Relaxed point defects in AgMg2AlTe4 (I-42m)

Each is one defect in a periodic cell, named by the atoms that it adds and removes. Nearby atoms may have rearranged, and its site needn't be the most stable one. Unless it was free, the lattice is the bulk crystal's, which may come from another functional.

One interstitial H atom (Ag6Al6HMg12Te24, charge +1), loosely relaxed in r2SCAN+rVV10:
49
Lattice="3.2011 -9.6032 -6.2068 3.2011 9.6032 -6.2068 9.6032 -3.2011 6.2068" pbc="T T T"
Mg 6.414 -3.221 -9.345
Te 7.722 1.334 -7.941
Te 4.864 -1.538 -7.763
Te 7.931 -4.88 -7.741
Te 11.275 -1.55 -7.737
Te 4.857 4.883 -7.737
H 8.706 2.338 -6.909
Al 6.401 -6.397 -6.254
Ag 9.6 -3.224 -6.241
Al 6.294 -0.094 -6.137
Te 4.908 -4.848 -4.751
Te 14.315 -1.535 -4.771
Te 4.861 7.914 -4.765
Te 7.938 -7.889 -4.742
Te 11.297 -4.865 -4.747
Te 7.948 -1.522 -4.739
Te 4.86 1.536 -4.721
Te 11.282 1.482 -4.737
Te 7.877 4.881 -4.73
Mg 6.516 -9.694 -3.252
Mg 3.103 -6.276 -3.264
Mg 9.65 -6.404 -3.153
Mg 6.394 -3.166 -3.128
Mg 12.788 -3.181 -3.136
Mg 3.181 -0.001 -3.119
Mg 9.587 0.007 -3.097
Mg 6.403 3.176 -3.096
Te 8.149 -4.664 -1.597
Te 11.135 -8.08 -1.536
Te 4.731 -1.656 -1.522
Te 11.15 -1.647 -1.525
Te 1.672 1.685 -1.529
Te 8.081 1.677 -1.508
Te 11.124 4.718 -1.548
Al 9.609 -9.609 -0.074
Al 3.195 -3.186 -0.068
Ag 12.792 -6.403 -0.028
Al 9.636 -3.164 -0.027
Ag 6.406 0.007 -0.008
Ag 12.795 0.023 -0.011
Al 9.615 3.209 -0.027
Ag 6.719 -6.076 0.262
Te 11.129 -4.72 1.464
Te 8.079 -1.684 1.469
Te 11.122 1.686 1.479
Mg 9.598 -6.392 3.058
Mg 6.408 -3.21 3.064
Mg 9.603 -0.004 3.066
Ag 9.599 -3.207 6.135

One interstitial H atom (Ag6Al6HMg12Te24, charge -1), loosely relaxed in r2SCAN+rVV10:
49
Lattice="3.2011 -9.6032 -6.2068 3.2011 9.6032 -6.2068 9.6032 -3.2011 6.2068" pbc="T T T"
Mg 9.564 -0.037 -9.325
Mg 6.367 -3.162 -9.161
Te 7.993 -5.037 -7.862
Te 7.961 1.573 -7.767
Te 4.867 4.87 -7.77
Te 11.274 -1.546 -7.737
Te 5.079 -1.323 -7.598
Ag 9.634 -3.377 -6.352
Ag 3.315 -3.067 -6.382
Al 6.431 -6.406 -6.267
Ag 15.959 -3.234 -6.184
Al 12.788 -0.017 -6.217
Al 6.369 6.367 -6.214
Al 6.797 0.434 -5.677
Te 4.849 -4.893 -4.8
Te 7.949 -1.75 -4.774
Te 4.594 1.542 -4.761
Te 11.235 1.508 -4.756
Te 7.923 4.838 -4.758
Te 7.89 -7.931 -4.69
Te 11.312 -4.866 -4.672
Te 14.273 -1.553 -4.7
Te 4.845 7.87 -4.705
H 7.69 1.346 -4.574
Mg 9.339 0.083 -3.278
Mg 6.523 2.877 -3.331
Mg 3.195 -6.423 -3.168
Mg 9.621 -6.424 -3.124
Mg 6.345 -3.257 -3.13
Mg 3.114 -0.058 -3.096
Mg 9.571 6.344 -3.116
Mg 12.85 -3.25 -2.965
Te 8.122 -4.692 -1.561
Te 11.023 -1.606 -1.628
Te 11.133 -8.076 -1.481
Te 4.698 -1.706 -1.505
Te 1.633 1.643 -1.479
Te 11.105 4.679 -1.506
Te 8.049 1.633 -1.367
Ag 6.457 -6.357 -0.125
Al 9.624 -3.152 -0.053
Ag 12.65 0.077 -0.138
Ag 6.344 -0.067 0.076
Al 9.602 3.184 0.055
Te 11.097 -4.756 1.428
Te 8.078 -1.723 1.525
Te 11.14 1.7 1.562
Mg 9.564 -6.422 3.045
Mg 9.592 -0.008 3.109

One interstitial H atom (Ag16Al16HMg32Te64, atomic moments summing to 0.5 μB), relaxed in r2SCAN+rVV10:
129
Lattice="0 -12.8043 -12.4136 -12.8043 0 -12.4136 12.8043 0 -12.4136" pbc="T T T"
Te 1.218 -11.594 -32.837
H 2.476 -10.315 -31.753
Ag -3.217 -9.619 -31.017
Te -1.531 -11.309 -29.556
Te 4.92 -11.318 -29.485
Te 1.491 -7.877 -29.478
Mg -3.204 -12.803 -27.918
Mg -0.004 -9.634 -27.94
Mg -0.001 -3.207 -27.932
Te -4.739 -11.135 -26.318
Te 1.672 -11.135 -26.321
Te 8.063 -11.134 -26.346
Te -1.682 -8.098 -26.345
Te 4.731 -8.076 -26.311
Te 1.674 -4.746 -26.342
Al -3.206 -9.607 -24.838
Al 3.202 -9.607 -24.832
Al 9.577 -9.62 -24.847
Ag -6.404 -6.406 -24.814
Ag 0.001 -6.427 -24.827
Ag 6.407 -6.404 -24.787
Al 3.189 -3.231 -24.847
Ag -0.009 -0.012 -24.814
Te 11.084 -11.149 -23.358
Te -1.679 -4.739 -23.363
Te 1.659 -1.724 -23.36
Te -8.085 -11.12 -23.319
Te -1.681 -11.123 -23.332
Te 4.72 -11.132 -23.333
Te -4.72 -8.082 -23.335
Te 1.678 -8.09 -23.33
Te 8.08 -8.093 -23.324
Te 4.714 -4.731 -23.325
Mg -6.387 -9.609 -21.723
Mg -0.003 -9.606 -21.72
Mg 6.399 -9.611 -21.725
Mg -3.192 -6.402 -21.734
Mg 3.196 -6.409 -21.723
Mg 9.603 -6.411 -21.724
Mg -0.024 -3.217 -21.73
Mg 6.396 -3.209 -21.725
Mg -3.214 -0.027 -21.729
Te -4.865 -11.277 -20.111
Te 1.522 -11.285 -20.119
Te 7.92 -11.295 -20.125
Te -7.844 -7.853 -20.146
Te -1.53 -7.931 -20.116
Te 4.87 -7.939 -20.121
Te 11.274 -7.926 -20.1
Te 1.511 -4.887 -20.125
Te 7.919 -4.89 -20.129
Te -4.845 -4.848 -20.136
Te -1.649 -1.655 -20.109
Te 4.882 -1.539 -20.102
Ag -3.206 -9.598 -18.584
Ag 3.195 -9.609 -18.6
Al -6.35 -6.354 -18.632
Al -0.005 -6.411 -18.622
Al 6.395 -6.414 -18.633
Ag -9.589 -3.199 -18.584
Ag 3.186 -3.222 -18.602
Ag 9.598 -3.207 -18.618
Al -0.123 -0.128 -18.645
Ag -3.259 -3.261 -18.497
Ag -9.311 -9.306 -18.336
Te -1.521 -11.287 -17.12
Te 4.874 -11.289 -17.122
Te -4.875 -7.909 -17.118
Te 1.515 -7.934 -17.122
Te 7.916 -7.932 -17.127
Te -7.902 -4.874 -17.12
Te -1.51 -4.908 -17.086
Te 4.874 -4.896 -17.129
Te 11.275 -4.875 -17.129
Te -4.904 -1.51 -17.086
Te 1.497 -1.538 -17.14
Te 7.93 -1.534 -17.129
Mg -6.398 -9.582 -15.516
Mg -0.006 -9.607 -15.511
Mg 6.399 -9.611 -15.52
Mg -9.572 -6.394 -15.512
Mg -3.197 -6.416 -15.49
Mg 3.195 -6.412 -15.519
Mg 9.601 -6.41 -15.527
Mg -6.409 -3.2 -15.49
Mg 0.002 -3.212 -15.501
Mg 6.395 -3.21 -15.528
Mg -9.6 -0.009 -15.51
Mg 3.17 -0.011 -15.525
Mg 9.6 -0.007 -15.521
Te 1.673 -11.137 -13.909
Te -1.677 -8.091 -13.896
Te 4.724 -8.087 -13.915
Te -4.726 -4.732 -13.899
Te 1.674 -4.742 -13.904
Te 8.071 -4.737 -13.926
Te -8.084 -1.68 -13.895
Te -1.678 -1.681 -13.907
Te 4.708 -1.688 -13.931
Te 11.123 -1.684 -13.92
Al 3.198 -9.61 -12.424
Ag 0.004 -6.415 -12.378
Al -3.2 -3.208 -12.413
Al 3.2 -3.211 -12.422
Al 9.595 -3.211 -12.434
Ag -6.403 -0.005 -12.378
Ag -0.004 -0.007 -12.389
Ag 6.38 -0.004 -12.421
Te 1.69 -8.087 -10.903
Te -1.679 -4.728 -10.908
Te 4.727 -4.724 -10.918
Te -4.72 -1.689 -10.908
Te 1.685 -1.684 -10.918
Te 8.068 -1.68 -10.95
Mg -0.083 -9.567 -9.378
Mg -9.562 -0.091 -9.38
Mg 3.201 -6.391 -9.305
Mg 0.004 -3.2 -9.312
Mg 6.405 -3.194 -9.319
Mg -3.196 -0.002 -9.313
Mg 3.201 -0.004 -9.308
Te 1.533 -4.867 -7.698
Te -1.522 -1.527 -7.707
Te 4.877 -1.529 -7.705
Al 0.002 -6.385 -6.212
Al -6.386 -0.003 -6.213
Al 0 -0.004 -6.208
Al 6.397 -0.005 -6.208
Te 1.521 -1.524 -4.703

One interstitial P atom (Ag6Al6Mg12PTe24, charge -3), relaxed in r2SCAN+rVV10:
49
Lattice="3.2011 -9.6032 -6.2068 3.2011 9.6032 -6.2068 9.6032 -3.2011 6.2068" pbc="T T T"
Mg 5.723 -3.385 -9.633
Mg 6.41 3.024 -9.39
Te 7.603 -4.771 -7.97
Te 11.214 -1.405 -7.798
Te 5.075 4.882 -7.836
Te 7.979 1.546 -7.63
Te 5.005 -1.456 -7.546
Ag 9.064 -2.794 -6.662
Ag 3.663 2.707 -6.698
Al 6.421 -6.366 -6.255
Al 6.395 6.424 -6.157
Al 6.469 0.028 -6.059
Al 12.705 -0.121 -6.018
Te 10.722 -4.527 -5.331
Te 7.96 -7.796 -4.655
Te 4.884 -4.916 -4.679
Te 4.754 7.851 -4.675
Te 4.973 1.554 -4.568
Te 7.975 4.938 -4.648
Te 14.155 -1.757 -4.537
Te 7.937 -1.463 -4.511
Te 11.221 1.469 -4.513
P 12.746 -6.492 -3.477
Mg 12.587 -3.926 -3.306
Mg 6.331 -9.54 -3.217
Mg 10.13 -6.308 -3.234
Mg 6.436 -3.287 -3.018
Mg 3.161 0.067 -3.04
Mg 6.413 3.332 -2.954
Mg 12.743 3.208 -2.937
Mg 9.65 -0.041 -2.79
Te 11.217 -2.04 -1.646
Te 8.209 -4.825 -1.498
Te 4.734 -1.657 -1.453
Te 1.581 1.808 -1.546
Te 8.038 1.723 -1.387
Te 11.025 4.697 -1.364
Te 11.014 -8.25 -1.264
Ag 12.785 -12.739 -0.018
Ag 12.791 -6.395 -0.018
Ag 6.491 -6.381 0.068
Al 9.613 -3.216 0.058
Ag 6.387 0.011 0.107
Al 9.501 3.168 0.383
Te 11.481 1.194 0.732
Te 11.105 -4.748 1.609
Te 8.189 -1.596 1.588
Mg 9.772 0.527 2.901
Mg 6.478 -3.126 3.197

One interstitial P atom (Ag6Al6Mg12PTe24, charge -1), loosely relaxed in r2SCAN+rVV10:
49
Lattice="3.2011 -9.6032 -6.2068 3.2011 9.6032 -6.2068 9.6032 -3.2011 6.2068" pbc="T T T"
Mg 6.153 -3.366 -9.423
Mg 6.412 3.129 -9.362
Mg 9.524 -0.03 -9.331
Te 4.988 4.983 -7.895
Te 11.247 -1.494 -7.72
Te 7.909 1.511 -7.681
Te 7.865 -4.797 -7.639
Te 4.909 -1.553 -7.637
Ag 3.592 2.842 -6.933
Al 6.388 -6.375 -6.171
Ag 9.425 -2.987 -6.242
Al 6.4 -0.02 -6.166
Ag 9.543 3.235 -6.182
Al 6.356 6.456 -6.196
Ag 15.922 -3.234 -6.14
Al 12.725 0.002 -6.139
Te 10.989 -4.718 -4.766
Te 4.867 -4.86 -4.664
Te 4.895 1.515 -4.717
Te 11.204 1.542 -4.658
Te 7.878 4.938 -4.694
Te 4.762 7.85 -4.659
Te 7.88 -7.909 -4.64
Te 14.221 -1.564 -4.646
Te 7.864 -1.469 -4.582
P 13.419 -7.089 -4.182
Mg 12.793 -3.424 -3.142
Mg 6.297 3.295 -3.082
Mg 12.724 3.263 -3.105
Mg 9.611 -6.401 -3.046
Mg 6.334 -3.182 -3.016
Mg 9.566 0.049 -3.016
Mg 3.104 0.153 -3.046
Te 11.071 -1.826 -1.652
Te 4.656 -1.585 -1.474
Te 7.99 1.735 -1.505
Te 11.037 4.724 -1.47
Te 11.068 -8.1 -1.388
Te 8.04 -4.707 -1.444
Te 1.551 1.716 -1.36
Al 9.571 -3.153 0.033
Ag 6.363 0.051 0.033
Ag 12.754 -6.371 0.056
Al 9.394 3.309 0.06
Te 11.091 -4.651 1.549
Te 8.097 -1.58 1.526
Te 11.977 0.733 1.495
Mg 9.676 0.2 3.049
Mg 6.415 -3.146 3.095

One interstitial P atom (Ag6Al6Mg12PTe24, charge +1), relaxed in r2SCAN+rVV10:
49
Lattice="3.2011 -9.6032 -6.2068 3.2011 9.6032 -6.2068 9.6032 -3.2011 6.2068" pbc="T T T"
Mg 6.42 -3.237 -9.293
Mg 9.384 0.018 -9.327
Mg 5.901 2.905 -9.185
P 7.311 0.98 -8.243
Te 11.14 -1.485 -7.773
Te 4.778 4.913 -7.739
Te 7.912 -4.906 -7.638
Te 4.867 -1.654 -7.594
Al 12.707 -0.063 -6.257
Al 6.38 0.081 -6.268
Al 6.495 -6.556 -6.187
Ag 9.618 -3.212 -6.186
Ag 3.169 -3.264 -6.088
Ag 3.201 3.283 -6.122
Te 14.152 -1.709 -4.843
Te 7.934 -1.452 -4.784
Te 4.861 7.825 -4.77
Te 7.974 -8.079 -4.676
Te 11.227 -4.942 -4.696
Te 11.23 1.494 -4.74
Te 4.89 1.56 -4.713
Te 7.864 4.875 -4.636
Te 4.893 -5.143 -4.519
Mg 6.486 -3.14 -3.152
Mg 9.647 -6.525 -3.073
Mg 3.285 -0.017 -3.076
Mg 9.589 -0.032 -3.08
Mg 12.721 3.233 -3.138
Mg 9.554 6.46 -3.088
Mg 12.774 -3.352 -3.047
Mg 6.388 3.154 -3.02
Te 5.446 -6.499 -1.876
Te 8.347 -4.541 -1.57
Te 4.776 -1.753 -1.508
Te 11.259 -1.601 -1.507
Te 1.706 1.603 -1.473
Te 8.089 1.632 -1.477
Te 11.044 4.716 -1.528
Te 11.17 -8.157 -1.401
Al 3.201 -3.257 -0.056
Ag 12.811 6.301 -0.054
Al 9.769 -3.065 0.048
Ag 6.451 -0.084 -0.015
Al 9.583 3.181 0.018
Ag 6.931 -5.807 0.465
Te 8.124 -1.69 1.542
Te 11.152 -4.703 1.559
Te 11.092 1.689 1.555
Mg 9.648 -0.036 3.156

One interstitial P atom (Ag6Al6Mg12PTe24, charge +3), loosely relaxed in r2SCAN+rVV10:
49
Lattice="3.2011 -9.6032 -6.2068 3.2011 9.6032 -6.2068 9.6032 -3.2011 6.2068" pbc="T T T"
Mg 9.553 -0.023 -9.284
Mg 6.38 3.199 -9.307
Mg 6.45 -3.13 -9.249
Te 7.995 -4.819 -7.688
Te 11.242 -1.461 -7.67
Te 7.937 1.565 -7.723
Te 4.841 4.849 -7.697
Te 4.899 -1.534 -7.625
Al 6.37 -6.334 -6.368
Ag 3.217 -9.528 -6.181
Ag 9.621 -3.143 -6.154
Al 6.459 0.024 -6.21
Ag 9.597 3.193 -6.217
Al 12.752 0.013 -6.125
Ag 3.288 3.19 -6.113
Al 6.311 6.313 -6.127
Te 7.897 -7.841 -4.722
Te 4.888 -4.942 -4.746
Te 11.327 -4.832 -4.716
Te 7.926 -1.51 -4.672
Te 14.328 -1.499 -4.712
Te 4.956 1.507 -4.658
Te 11.232 1.569 -4.662
Te 7.955 4.859 -4.674
Te 4.863 7.957 -4.72
Mg 6.384 -3.213 -3.175
Mg 3.179 0.017 -3.191
Mg 9.656 -6.312 -3.078
Mg 12.917 -3.224 -3.093
Mg 9.716 -0.141 -3.138
Mg 6.372 3.228 -3.073
Mg 12.815 3.194 -3.095
Mg 9.474 6.45 -3.025
Te 4.546 -1.822 -1.575
Te 1.679 1.663 -1.558
Te 11.203 4.854 -1.573
Te 8.022 -4.705 -1.523
Te 11.281 -1.654 -1.497
Te 11.047 -8.046 -1.438
Te 8.26 1.668 -1.333
Al 9.717 -3.24 -0.224
Ag 12.784 -6.399 0.016
Ag 5.939 -0.312 0.102
Al 9.815 3.406 0.059
P 7.724 0.985 1.096
Te 8.161 -1.597 1.427
Te 11.047 -4.682 1.47
Te 11.223 1.728 1.492
Mg 9.694 0.203 3.244

One interstitial P atom (Ag6Al6Mg12PTe24, charge -2, atomic moments summing to 0.4 μB), relaxed in r2SCAN+rVV10:
49
Lattice="3.2011 -9.6032 -6.2068 3.2011 9.6032 -6.2068 9.6032 -3.2011 6.2068" pbc="T T T"
Mg 6.54 -3.107 -9.375
Mg 9.753 -0.224 -9.197
Te 5.033 -1.375 -7.777
Te 8.046 1.554 -7.822
Te 4.92 4.937 -7.828
Te 7.841 -4.93 -7.734
Te 10.314 -2.474 -7.534
Ag 3.372 -3.004 -6.259
Ag 3.251 3.283 -6.295
Al 6.338 -6.441 -6.238
Al 6.479 0.192 -6.226
Ag 9.642 3.161 -6.195
Ag 8.791 -3.942 -5.214
Te 4.922 8.003 -4.875
Te 7.842 -7.971 -4.768
Te 4.851 -4.855 -4.764
Te 14.353 -1.493 -4.807
Te 11.385 1.52 -4.751
Te 8.011 4.955 -4.826
Te 11.409 -4.954 -4.668
Te 4.936 1.709 -4.735
Te 7.855 -1.311 -4.628
Mg 3.227 -6.417 -3.174
Mg 9.504 -6.347 -3.219
Mg 6.635 -3.364 -3.231
Mg 12.854 -3.162 -3.173
Mg 3.349 0.09 -3.116
Mg 9.668 0.089 -3.118
Mg 6.511 3.376 -3.117
Mg 9.423 6.618 -3.006
P 8.845 -10.337 -2.032
Te 11.088 4.785 -1.662
Te 11.294 -7.816 -1.563
Te 4.855 -1.729 -1.648
Te 11.191 -1.636 -1.564
Te 1.643 1.686 -1.614
Te 8.123 1.751 -1.514
Te 8.166 -4.742 -1.374
Al 9.779 -9.457 -0.154
Al 3.264 -3.149 -0.115
Ag 6.407 0.026 -0.059
Al 9.683 -3.125 0.001
Al 9.712 3.246 -0.037
Te 11.256 -4.618 1.485
Te 8.114 -1.653 1.455
Te 11.241 1.729 1.46
Mg 9.647 -6.304 2.997
Mg 9.59 0.099 3.03
Ag 9.57 -3.202 6.065

One interstitial P atom (Ag6Al6Mg12PTe24, atomic moments summing to 0.6 μB), relaxed in r2SCAN+rVV10:
49
Lattice="3.2011 -9.6032 -6.2068 3.2011 9.6032 -6.2068 9.6032 -3.2011 6.2068" pbc="T T T"
Mg 6.148 -3.162 -9.42
Mg 9.554 -0.008 -9.343
Te 4.984 4.974 -7.88
Te 7.778 -4.828 -7.757
Te 4.8 -1.504 -7.652
Te 11.223 -1.508 -7.714
Te 7.909 1.506 -7.703
Ag 3.708 2.789 -6.853
Ag 9.454 -3.137 -6.302
Al 6.343 -6.384 -6.186
Al 6.429 -0.06 -6.212
Ag 9.547 3.226 -6.202
Ag 15.907 -3.211 -6.12
Al 12.697 0.003 -6.144
Te 7.877 -7.88 -4.675
Te 4.857 -4.844 -4.685
Te 11.05 -4.761 -4.729
Te 7.895 -1.547 -4.661
Te 4.959 1.436 -4.68
Te 11.186 1.543 -4.663
Te 7.894 4.926 -4.702
Te 4.796 7.886 -4.691
Te 14.212 -1.538 -4.65
Te 2.48 3.914 -4.637
Mg 3.22 -6.462 -3.167
Mg 12.699 -3.254 -3.095
Mg 9.497 0.064 -3.067
Mg 12.727 3.242 -3.118
Mg 6.355 3.27 -3.092
Mg 9.56 -6.388 -3.038
Mg 6.334 -3.177 -3.034
Mg 3.104 0.107 -3.035
Te 11.028 -1.675 -1.528
Te 4.677 -1.591 -1.471
Te 8.012 1.75 -1.459
Te 11.075 4.742 -1.476
Te 11.021 -8.086 -1.396
Te 8.038 -4.679 -1.442
Te 1.538 1.691 -1.372
Al 3.178 -3.159 0.004
Ag 6.365 0.052 0.044
Al 9.473 3.338 0.046
Ag 12.72 -6.397 0.051
Al 9.544 -3.148 0.074
Te 11.084 -4.658 1.546
Te 8.077 -1.573 1.557
P 10.282 2.382 1.993
Mg 6.395 -3.147 3.11
Mg 9.622 0.168 3.125

One interstitial P atom (Ag6Al6Mg12PTe24, charge +2, atomic moments summing to 0.6 μB), loosely relaxed in r2SCAN+rVV10:
49
Lattice="3.2011 -9.6032 -6.2068 3.2011 9.6032 -6.2068 9.6032 -3.2011 6.2068" pbc="T T T"
Mg 6.388 3.202 -9.31
Mg 6.523 -3.124 -9.206
Mg 9.49 -0.01 -9.234
Te 11.244 -1.47 -7.687
Te 7.894 1.572 -7.657
Te 4.842 4.846 -7.707
Te 7.981 -4.861 -7.619
Te 4.909 -1.518 -7.649
Al 6.267 -6.29 -6.27
Ag 3.24 -9.518 -6.206
Al 6.421 0.018 -6.161
Al 12.788 0.016 -6.176
Ag 9.659 -3.174 -6.145
Ag 3.328 3.148 -6.126
Al 6.318 6.311 -6.14
Te 11.36 -4.888 -4.728
Te 4.778 -4.814 -4.73
Te 7.933 -1.531 -4.676
Te 14.332 -1.502 -4.722
Te 11.262 1.571 -4.706
Te 4.869 7.962 -4.728
Te 7.67 -7.779 -4.618
Te 4.935 1.49 -4.59
Te 7.909 4.833 -4.644
Mg 9.624 -6.398 -3.172
Mg 9.756 -0.152 -3.182
Mg 6.391 -3.22 -3.142
Mg 12.903 -3.231 -3.115
Mg 3.145 0.023 -3.099
Mg 9.482 6.465 -3.084
Mg 6.39 3.171 -2.977
Te 8.073 -4.734 -1.555
Te 1.629 1.748 -1.566
Te 11.212 4.875 -1.601
Te 11.063 -8.059 -1.506
Te 4.576 -1.811 -1.55
Te 11.285 -1.668 -1.498
Te 8.382 1.647 -1.372
Al 9.72 -3.254 -0.207
Ag 12.723 -6.348 -0.053
Ag 6.399 -6.361 -0.008
Al 9.891 3.376 0.053
Ag 5.77 -0.187 0.18
P 7.804 0.853 0.993
Te 8.224 -1.668 1.441
Te 11.075 -4.678 1.484
Te 11.359 1.769 1.496
Mg 9.621 -6.406 3.099
Mg 9.7 0.244 3.089

One interstitial Zn atom (Ag6Al6Mg12Te24Zn, charge -2), relaxed in r2SCAN+rVV10:
49
Lattice="3.2011 -9.6032 -6.2068 3.2011 9.6032 -6.2068 9.6032 -3.2011 6.2068" pbc="T T T"
Mg 6.218 -3.095 -9.389
Mg 6.376 3.117 -9.271
Te 7.825 -4.802 -7.774
Te 11.302 -1.452 -7.746
Te 4.91 4.866 -7.705
Te 7.893 1.457 -7.633
Te 4.836 -1.591 -7.475
Ag 9.531 -3.109 -6.357
Al 6.338 -6.363 -6.266
Ag 3.26 3.061 -6.307
Ag 9.613 3.183 -6.182
Al 6.385 -0.049 -6.068
Al 12.765 -0.008 -6.069
Ag 3.19 -3.232 -5.936
Al 13.927 -5.256 -5.15
Te 7.828 -7.925 -4.804
Te 11.156 -4.743 -4.799
Te 14.309 -1.586 -4.669
Te 7.92 4.872 -4.687
Te 4.895 7.924 -4.749
Te 4.895 -4.95 -4.593
Te 7.928 -1.598 -4.643
Te 4.863 1.517 -4.643
Te 11.192 1.46 -4.595
Mg 9.811 -6.635 -3.248
Mg 6.371 -9.578 -3.135
Mg 12.863 -3.4 -3.095
Mg 6.448 -3.289 -3.008
Mg 9.532 -0.091 -2.969
Mg 3.141 0.047 -3.027
Mg 6.365 3.21 -3.04
Mg 12.761 3.158 -3.046
Te 1.562 1.829 -1.603
Te 8.211 1.834 -1.615
Te 11.114 4.762 -1.585
Te 8.169 -4.906 -1.549
Te 11.148 -1.819 -1.517
Te 4.736 -1.674 -1.512
Te 11.108 -8.069 -1.239
Ag 6.488 0.155 -0.182
Al 9.588 -3.308 -0.009
Al 3.238 -3.202 0.005
Zn 8.302 1.901 1.112
Te 8.048 -1.713 1.368
Te 11.242 1.559 1.378
Te 11.083 -4.724 1.613
Mg 9.369 0.225 2.97
Mg 6.423 -3.155 3.072
Ag 9.635 -3.176 6.081

One interstitial Zn atom (Ag6Al6Mg12Te24Zn, charge -1, atomic moments summing to 0.5 μB), relaxed in r2SCAN+rVV10:
49
Lattice="3.2011 -9.6032 -6.2068 3.2011 9.6032 -6.2068 9.6032 -3.2011 6.2068" pbc="T T T"
Mg 6.516 -3.186 -9.275
Te 4.921 4.912 -7.751
Te 7.957 -4.906 -7.662
Te 4.893 -1.523 -7.737
Te 11.351 -1.45 -7.743
Te 7.939 1.522 -7.692
Ag 9.617 -3.083 -6.324
Ag 3.329 3.167 -6.306
Al 6.344 -6.399 -6.213
Ag 3.222 -3.134 -6.178
Al 6.403 -0.019 -6.21
Ag 9.586 3.199 -6.155
Al 6.404 6.411 -6.189
Al 12.834 0.037 -6.141
Te 7.941 -7.874 -4.757
Te 4.865 -4.849 -4.712
Te 11.238 -4.611 -4.674
Te 7.904 -1.571 -4.747
Te 14.356 -1.518 -4.677
Te 4.856 1.475 -4.736
Te 11.263 1.512 -4.655
Te 7.919 4.906 -4.678
Te 4.922 7.981 -4.707
Mg 6.339 3.196 -3.161
Mg 6.453 -9.542 -3.119
Mg 3.237 -6.399 -3.107
Mg 9.708 -6.333 -3.129
Mg 6.426 -3.234 -3.1
Mg 9.597 -0.1 -3.142
Mg 3.138 0.029 -3.108
Mg 12.802 -3.111 -3.029
Mg 12.721 3.236 -3.02
Mg 9.661 6.357 -3.033
Te 8.088 1.666 -1.716
Te 4.673 -1.714 -1.573
Te 8.068 -4.774 -1.492
Te 1.603 1.681 -1.506
Te 11.139 -8.041 -1.408
Te 11.085 -1.67 -1.416
Te 11.013 4.621 -1.37
Ag 6.375 -0.037 -0.243
Al 9.573 -3.253 0.042
Ag 12.74 6.344 -0.033
Al 9.469 3.046 0.303
Zn 7.825 1.429 1.363
Te 11.096 -4.758 1.542
Te 8.066 -1.688 1.497
Te 11.417 1.618 1.527
Mg 9.643 0.124 3.063
